Relaxed surfaces of CuH (P63mc)

Miller indices refer to the conventional cell with roughly a = 2.9 Å, c = 4.6 Å. A slab's termination, or an adsorbate's site, needn't be the most stable one. Unless it was free, the lattice is the bulk crystal's, which may come from another functional.

A (0001) slab (6 Cu and 6 H atoms), relaxed in r2SCAN with the first 4 atoms held:
12
Lattice="2.8304 0 0 -1.4152 2.4512 0 0 0 26.0321" pbc="T T F"
H 0 1.634 11.609
Cu 1.415 0.817 12.153
H 1.415 0.817 13.879
Cu 0 1.634 14.423
H 0 1.634 6.998
Cu 1.415 0.817 7.553
H 1.415 0.817 9.335
Cu 0 1.634 9.867
H 0 1.634 16.182
Cu 1.415 0.817 16.667
Cu 0 1.634 18.701
H 1.415 0.817 19.225

A (10-10) slab (14 Cu and 14 H atoms), relaxed in r2SCAN:
28
Lattice="2.8304 0 0 0 4.5393 0 0 0 29.6644" pbc="T T F"
H 1.415 1.904 6.904
Cu 1.415 0.337 7.483
Cu 0 2.38 7.794
H 0 4.042 7.784
H 0 1.688 9.446
Cu 0 4.464 9.616
Cu 1.415 2.186 10.258
H 1.415 3.909 10.398
H 1.415 1.717 11.936
Cu 1.415 4.532 12.006
Cu 0 2.191 12.796
H 0 3.918 12.781
H 0 1.679 14.44
Cu 0 4.49 14.405
H 1.415 3.948 15.224
Cu 1.415 2.221 15.259
H 1.415 1.649 16.883
Cu 1.415 4.461 16.868
Cu 0 2.263 17.659
H 0 3.986 17.728
H 0 1.639 19.266
Cu 0 4.455 19.407
Cu 1.415 2.195 20.048
H 1.415 3.957 20.219
Cu 1.415 0.111 21.87
H 1.415 1.772 21.881
Cu 0 2.607 22.181
H 0 4.174 22.76

A (11-20) slab (16 Cu and 16 H atoms), relaxed in r2SCAN:
32
Lattice="4.5393 0 0 0 4.9025 0 0 0 24.0465" pbc="T T F"
H 1.83 0.914 6.888
H 4.1 3.989 6.888
Cu 0.298 0.516 7.401
Cu 2.567 4.387 7.401
H 3.943 1.572 8.406
Cu 2.225 1.742 8.44
Cu 4.495 3.16 8.44
H 1.673 3.33 8.406
H 1.719 0.82 9.883
Cu 4.511 0.843 9.938
Cu 2.241 4.059 9.938
H 3.989 4.082 9.883
Cu 2.213 1.638 11.287
H 3.94 1.628 11.334
H 1.67 3.275 11.334
Cu 4.483 3.265 11.287
H 1.67 0.823 12.713
H 3.94 4.079 12.713
Cu 4.483 0.814 12.76
Cu 2.213 4.089 12.76
Cu 2.241 1.608 14.109
Cu 4.511 3.294 14.109
H 3.989 1.631 14.164
H 1.719 3.271 14.164
Cu 4.495 0.709 15.607
H 1.673 0.879 15.641
H 3.943 4.023 15.641
Cu 2.225 4.193 15.607
Cu 2.567 1.935 16.646
Cu 0.298 2.967 16.646
H 4.1 1.537 17.159
H 1.83 3.365 17.159

A (21-30) slab (24 Cu and 24 H atoms), relaxed in r2SCAN:
48
Lattice="4.5393 0 0 0 7.4886 0 0 0 24.6401" pbc="T T F"
H 1.882 5.939 6.896
H 4.134 4.164 7.233
Cu 0.34 5.677 7.466
Cu 2.599 4.639 7.706
H 1.709 1.145 7.769
H 3.959 6.936 8.13
Cu 2.285 7.093 8.217
Cu 0.136 0.914 8.377
Cu 0.09 3.622 8.828
H 1.805 3.704 8.906
Cu 2.272 2.056 9.088
H 3.954 2.143 9.265
H 1.648 6.437 9.784
Cu 4.433 6.32 9.934
H 3.937 4.693 10.139
Cu 2.192 4.861 10.22
H 1.741 1.651 10.744
Cu 0.008 1.632 10.858
Cu 2.178 0.002 11.025
H 3.913 0.022 11.051
H 1.638 4.245 11.697
Cu 4.448 4.292 11.719
H 3.929 2.679 12.046
Cu 2.204 2.65 12.053
H 1.659 6.95 12.595
Cu 4.473 6.978 12.587
Cu 2.179 5.337 12.921
H 3.908 5.383 12.943
H 1.644 2.118 13.589
Cu 4.447 2.137 13.615
Cu 2.277 0.508 13.782
H 4.011 0.489 13.896
Cu 4.462 4.767 14.42
H 1.668 4.935 14.501
Cu 2.163 3.308 14.706
H 3.917 3.191 14.856
H 1.684 7.485 15.375
Cu 0.003 0.083 15.552
H 4.074 5.924 15.734
Cu 2.36 6.006 15.812
Cu 2.406 1.225 16.263
Cu 0.016 2.535 16.423
H 1.69 2.692 16.51
H 3.978 0.994 16.871
Cu 0.33 4.989 16.934
Cu 2.609 3.951 17.175
H 1.864 5.465 17.407
H 4.151 3.69 17.744
